Relaxed structures: P42/mnm TiO2(110) on P-1 In4Sn3O12(01-1)

4 cells of TiO2(110) on 1 of In4Sn3O12(01-1), with [001] along [100]; the film is strained by +4.4% and −2.5% in the plane and −1.2% along its normal. The learned potential PET-MAD placed the film on the substrate, for up to three pairs of terminations. DFT then relaxed up to 6 Å on each side of the interface, with the rest of the substrate held and the rest of the film rigid, and the same atoms of each slab alone.

The strained slab of P42/mnm TiO2(110) alone (96 O and 48 Ti atoms), relaxed in r2SCAN+rVV10:
144
Lattice="6.1776 0 0 -3.0839 12.6525 0 0 0 32" pbc="T T F"
O -1.132 5.99 6.726
O 1.957 5.99 6.724
O -1.13 12.317 6.725
O 1.959 12.317 6.725
Ti 0.493 5.992 7.734
Ti 3.58 5.992 7.733
Ti -2.593 12.317 7.733
Ti 0.496 12.318 7.734
O 0.369 1.641 7.856
O 3.458 1.641 7.856
O 0.371 4.017 7.859
O 3.459 4.017 7.859
O 0.372 7.967 7.856
O 3.461 7.967 7.856
O 0.373 10.343 7.859
O 3.462 10.343 7.859
Ti 1.898 2.824 8.166
Ti 4.987 2.832 8.166
Ti -1.188 9.151 8.166
Ti 1.901 9.158 8.166
O -1.252 5.992 9.256
O 1.837 5.992 9.255
O -1.25 12.319 9.256
O 1.838 12.318 9.255
O 1.878 2.826 9.941
O 4.966 2.827 9.941
O -1.209 9.153 9.941
O 1.88 9.154 9.941
Ti -1.201 5.982 11.077
Ti 1.887 5.979 11.077
Ti -1.199 12.307 11.076
Ti 1.889 12.306 11.077
O 0.317 0.929 11.187
O 3.406 0.928 11.187
O 0.32 4.727 11.184
O 3.408 4.727 11.184
O 0.319 7.255 11.187
O 3.408 7.255 11.188
O 0.322 11.053 11.183
O 3.411 11.053 11.183
Ti 0.32 2.818 11.308
Ti 3.409 2.818 11.307
Ti 0.323 9.144 11.308
Ti 3.412 9.144 11.307
O 1.863 2.829 12.447
O 4.952 2.829 12.447
O -1.223 9.155 12.447
O 1.865 9.155 12.447
O -1.225 5.99 13.146
O 1.864 5.99 13.146
O -1.222 12.316 13.146
O 1.867 12.316 13.146
O 0.317 1.597 14.398
O 3.406 1.597 14.398
Ti 1.863 2.828 14.399
Ti 4.951 2.828 14.399
O 0.319 4.059 14.399
O 3.408 4.059 14.399
Ti 0.32 5.991 14.399
Ti 3.409 5.991 14.399
O 0.32 7.924 14.398
O 3.408 7.924 14.398
Ti -1.224 9.154 14.399
Ti 1.865 9.154 14.399
O 0.322 10.385 14.399
O 3.411 10.385 14.399
Ti -2.767 12.317 14.399
Ti 0.322 12.317 14.399
O -1.225 5.992 15.651
O 1.864 5.992 15.651
O -1.222 12.318 15.651
O 1.867 12.318 15.651
O 1.863 2.827 16.35
O 4.952 2.827 16.35
O -1.224 9.153 16.35
O 1.865 9.153 16.35
O 0.318 0.896 17.603
O 3.407 0.896 17.603
Ti 0.319 2.828 17.602
Ti 3.407 2.828 17.602
O 0.318 4.761 17.602
O 3.407 4.761 17.602
Ti -1.225 5.991 17.602
Ti 1.864 5.991 17.602
O 0.321 7.222 17.603
O 3.409 7.222 17.603
Ti 0.321 9.154 17.602
Ti 3.41 9.154 17.602
O 0.321 11.087 17.602
O 3.41 11.087 17.602
Ti -1.222 12.318 17.602
Ti 1.866 12.318 17.602
O 1.863 2.829 18.854
O 4.952 2.829 18.854
O -1.223 9.155 18.854
O 1.865 9.155 18.854
O -1.225 5.99 19.554
O 1.864 5.99 19.554
O -1.222 12.316 19.554
O 1.867 12.316 19.554
Ti 0.307 5.98 20.687
Ti 3.396 5.98 20.687
Ti -2.779 12.306 20.687
Ti 0.31 12.306 20.687
O 0.318 1.561 20.826
O 3.407 1.561 20.826
O 0.32 4.092 20.825
O 3.408 4.092 20.825
O 0.321 7.887 20.826
O 3.409 7.887 20.826
O 0.322 10.418 20.825
O 3.411 10.418 20.825
Ti 1.842 2.817 20.927
Ti 4.931 2.817 20.927
Ti -1.245 9.143 20.927
Ti 1.844 9.143 20.927
O -1.204 5.989 22.055
O 1.885 5.989 22.055
O -1.202 12.315 22.055
O 1.887 12.315 22.055
O 1.832 2.828 22.75
O 4.921 2.828 22.75
O -1.254 9.154 22.75
O 1.835 9.154 22.75
Ti -1.174 5.991 23.826
Ti 1.915 5.991 23.826
Ti -1.171 12.318 23.826
Ti 1.917 12.318 23.826
O 0.374 0.851 24.139
O 3.463 0.851 24.139
O 0.374 4.8 24.145
O 3.463 4.8 24.145
O 0.377 7.177 24.139
O 3.466 7.177 24.139
O -2.712 11.126 24.145
O 0.377 11.126 24.145
Ti 0.517 2.829 24.27
Ti 3.606 2.829 24.27
Ti 0.519 9.155 24.27
Ti 3.608 9.155 24.27
O 1.968 2.823 25.283
O 5.057 2.823 25.283
O -1.118 9.149 25.283
O 1.971 9.149 25.283

The interface (32 In, 192 O, 24 Sn and 48 Ti atoms), relaxed in r2SCAN+rVV10:
296
Lattice="6.1776 0 0 -3.0839 12.6525 0 0 0 56" pbc="T T F"
O -0.537 9.841 6.86
O -0.319 6.119 7.1
O 2.554 8.165 7.056
O -0.229 3.133 7.326
O 2.652 11.388 7.278
O 2.622 4.428 7.365
In -1.493 8.031 7.647
O 1.015 0.753 7.737
Sn 1.66 2.678 7.894
Sn 4.676 4.647 7.864
In 1.66 6.465 7.914
In 1.424 9.781 7.927
Sn -1.579 11.306 7.882
In 5.01 0.622 7.984
O 3.591 2.14 8.335
O 0.275 11.827 8.511
O 3.774 6.385 8.701
O 0.409 8.098 8.916
O -2.11 9.632 8.944
O 4.867 4.27 9.846
O 1.381 2.698 9.904
O 5.053 0.69 10.144
O 1.464 5.96 10.083
O 1.71 10.177 10.215
O -1.807 11.826 10.383
In 3.817 2.563 10.561
In 0.399 11.731 10.676
In 3.542 5.998 10.797
Sn 0.72 7.905 10.91
Sn 3.606 9.855 10.866
Sn 0.678 1.048 11.002
In 0.519 4.419 11.091
O 2.798 7.976 11.223
O -0.611 9.429 11.421
O 2.695 1.104 11.619
O -0.721 6.425 11.571
O 2.88 4.139 11.741
O -0.46 2.64 11.836
O 0.616 11.608 12.789
O 3.421 10.103 12.884
O 0.537 0.468 12.999
O 0.836 7.831 13.057
O 0.717 4.874 13.23
O 3.47 6.267 13.462
In -0.4 9.856 13.554
Sn 2.545 0.568 13.662
Sn -0.62 6.394 13.689
Sn 2.652 4.388 13.77
In -0.271 2.489 13.918
In 2.726 8.268 13.86
In 2.477 11.666 14.024
O 1.902 2.479 14.099
O 4.377 0.963 14.428
O 4.562 4.045 14.381
O -1.372 8.28 14.508
O -1.15 11.539 14.736
O 1.443 9.921 14.833
O -0.311 6.175 15.693
O 2.283 4.557 15.79
O 2.505 7.816 16.018
O -0.16 2.481 16.098
O 2.748 12.051 16.145
O 2.314 0.964 16.428
In 4.834 4.429 16.503
In 4.488 0.954 16.609
In -1.593 7.828 16.666
Sn 1.752 9.702 16.838
Sn -1.52 11.708 16.756
Sn 1.672 2.875 16.864
In 1.532 6.239 16.972
O -2.337 9.829 17.064
O 0.415 11.222 17.296
O 3.679 2.975 17.528
O 0.296 8.264 17.47
O 3.889 5.993 17.642
O 0.517 4.488 17.738
O 4.71 0.797 18.691
O -1.745 11.945 18.787
O 1.548 2.31 18.901
O 1.847 9.673 18.959
O 1.728 6.716 19.133
O -1.697 8.109 19.365
In 0.611 11.698 19.457
Sn 3.556 2.41 19.565
Sn 0.391 8.236 19.591
Sn 3.663 6.23 19.673
In 0.74 4.331 19.82
In -2.441 10.109 19.763
In 0.394 0.856 19.926
O 2.913 4.321 20.001
O 5.388 2.804 20.331
O -0.605 5.887 20.284
O -0.361 10.122 20.411
O 2.945 0.728 20.639
O 2.454 11.763 20.736
O 0.7 8.017 21.596
O 3.293 6.399 21.693
O 3.515 9.658 21.921
O 0.666 1.24 22.048
O 0.851 4.322 22.001
O 3.325 2.806 22.33
In -0.333 6.271 22.406
In -0.679 2.796 22.512
In -0.582 9.67 22.569
Sn 2.575 0.897 22.659
Sn 2.763 11.544 22.74
Sn 2.683 4.717 22.767
In 2.543 8.081 22.875
O -1.326 11.67 22.967
O 4.51 0.411 23.199
O 4.69 4.817 23.43
O 1.307 10.106 23.372
O -1.278 7.834 23.545
O 1.528 6.33 23.64
O -0.515 2.661 24.598
O 2.372 1.138 24.667
O 2.561 4.172 24.815
O 2.908 11.459 24.854
O 2.706 8.524 24.995
O -0.672 9.947 25.295
In 4.673 0.894 25.35
Sn 4.551 4.208 25.536
Sn -1.522 8.089 25.543
Sn 1.429 10.068 25.502
In -1.384 11.966 25.628
In 1.703 6.142 25.72
In 1.424 2.705 25.797
O 3.939 6.149 25.964
O 0.36 7.691 26.19
O 0.234 4.557 26.303
O 0.705 11.916 26.281
O 0.356 0.995 26.476
O 3.804 2.502 26.587
O 4.026 8.282 27.45
O 1.819 9.795 27.529
O -1.441 11.858 27.848
O 1.86 6.095 27.883
O 1.6 2.871 28.056
O 4.289 4.57 28.065
In 0.721 8.037 28.295
Sn 3.797 6.511 28.37
Sn 0.598 0.919 28.473
In 0.262 4.576 28.53
In 0.534 11.437 28.526
In 3.69 10.087 28.592
Sn 3.537 2.775 28.71
O 2.417 12.123 28.947
O 5.451 2.317 29.028
O -0.438 9.612 28.987
O -0.507 6.573 29.166
O 2.726 1.029 29.61
O 2.839 7.625 29.8
O 3 4.04 30.397
O -0.019 4.266 30.62
O 3.04 10.32 30.636
O -0.051 11.255 30.806
Ti 2.935 0.642 31.529
Ti 2.897 7.401 31.612
O 1.427 2.221 31.667
O 4.454 2.24 31.663
Ti 1.631 4.103 31.652
O 1.466 6.139 31.711
O 4.428 6.124 31.697
O -1.528 8.598 31.721
O 1.261 8.623 31.702
Ti 4.677 4.167 31.812
Ti -1.522 10.526 31.815
Ti 1.627 10.533 31.808
O -1.878 12.48 31.764
Ti -0.172 7.282 31.935
O 1.607 12.497 31.871
Ti -0.176 1.223 32.049
O 2.997 4.187 33.025
O -0.158 4.117 33.089
O -0.129 10.5 33.133
O 3.013 10.502 33.097
O 2.926 0.96 33.667
O -0.126 7.307 33.737
O 2.959 7.408 33.723
O -0.109 1.128 33.828
Ti 1.617 1.023 34.9
Ti 1.601 7.358 34.926
O 4.487 2.941 35.032
O 1.448 2.959 35.018
Ti -0.019 4.188 35.026
Ti 3.053 4.18 34.97
O 1.418 5.429 34.994
O 4.515 5.432 35.011
O -1.65 9.271 35.045
O 1.422 9.268 35.025
Ti -0.031 10.471 35.009
Ti 3.064 10.556 35.04
O -1.679 11.763 35.033
O 1.454 11.758 35.022
Ti -1.581 7.351 35.123
Ti 4.6 1.02 35.165
O -0.122 1.024 36.274
O 2.967 1.024 36.274
O -0.12 7.35 36.274
O 2.969 7.35 36.274
O -0.121 4.185 36.973
O 2.968 4.185 36.973
O -0.119 10.511 36.973
O 2.97 10.511 36.973
Ti -0.122 1.023 38.225
Ti 2.966 1.023 38.225
O 1.423 2.254 38.226
O 4.512 2.254 38.226
Ti 1.423 4.186 38.225
Ti 4.512 4.186 38.225
O 1.423 6.119 38.225
O 4.512 6.119 38.225
Ti -0.12 7.349 38.225
Ti 2.969 7.349 38.225
O -1.663 8.58 38.226
O 1.426 8.58 38.226
Ti -1.663 10.512 38.225
Ti 1.426 10.512 38.225
O -1.663 12.445 38.225
O 1.426 12.445 38.225
O -0.121 4.187 39.477
O 2.968 4.187 39.477
O -0.118 10.513 39.477
O 2.97 10.513 39.477
O -0.122 1.022 40.177
O 2.966 1.022 40.177
O -0.12 7.348 40.177
O 2.969 7.348 40.177
Ti 1.422 1.023 41.429
Ti 4.511 1.023 41.429
O 1.422 2.955 41.429
O 4.511 2.955 41.429
Ti -0.121 4.186 41.429
Ti 2.968 4.186 41.429
O 1.425 5.417 41.429
O 4.513 5.417 41.429
Ti -1.664 7.349 41.429
Ti 1.425 7.349 41.429
O -1.664 9.282 41.429
O 1.424 9.282 41.429
Ti -0.119 10.512 41.429
Ti 2.97 10.512 41.429
O -1.662 11.743 41.429
O 1.427 11.743 41.429
O -0.122 1.024 42.681
O 2.967 1.024 42.681
O -0.12 7.35 42.681
O 2.969 7.35 42.681
O -0.121 4.185 43.38
O 2.968 4.185 43.38
O -0.119 10.511 43.38
O 2.97 10.511 43.38
Ti 1.411 4.175 44.513
Ti 4.5 4.175 44.513
Ti -1.675 10.501 44.513
Ti 1.414 10.501 44.513
O 1.423 2.287 44.652
O 4.512 2.287 44.652
O 1.425 6.082 44.652
O 4.513 6.082 44.652
O -1.663 8.613 44.652
O 1.426 8.613 44.652
O -1.662 12.408 44.652
O 1.427 12.408 44.652
Ti -0.143 1.012 44.753
Ti 2.946 1.012 44.753
Ti -0.141 7.338 44.753
Ti 2.948 7.338 44.753
O -0.1 4.184 45.882
O 2.989 4.184 45.882
O -0.098 10.51 45.882
O 2.991 10.51 45.882
O -0.153 1.023 46.576
O 2.936 1.023 46.576
O -0.15 7.349 46.576
O 2.939 7.349 46.576
Ti -0.07 4.186 47.653
Ti 3.019 4.186 47.653
Ti -0.068 10.513 47.653
Ti 3.021 10.513 47.653
O 1.478 2.995 47.972
O 4.567 2.995 47.972
O 1.481 5.372 47.965
O 4.569 5.372 47.965
O -1.608 9.321 47.972
O 1.481 9.321 47.972
O -1.606 11.698 47.965
O 1.483 11.698 47.965
Ti 1.621 1.024 48.097
Ti 4.709 1.024 48.097
Ti -1.466 7.35 48.097
Ti 1.623 7.35 48.097
O -0.017 1.018 49.11
O 3.072 1.018 49.11
O -0.014 7.344 49.11
O 3.074 7.344 49.11
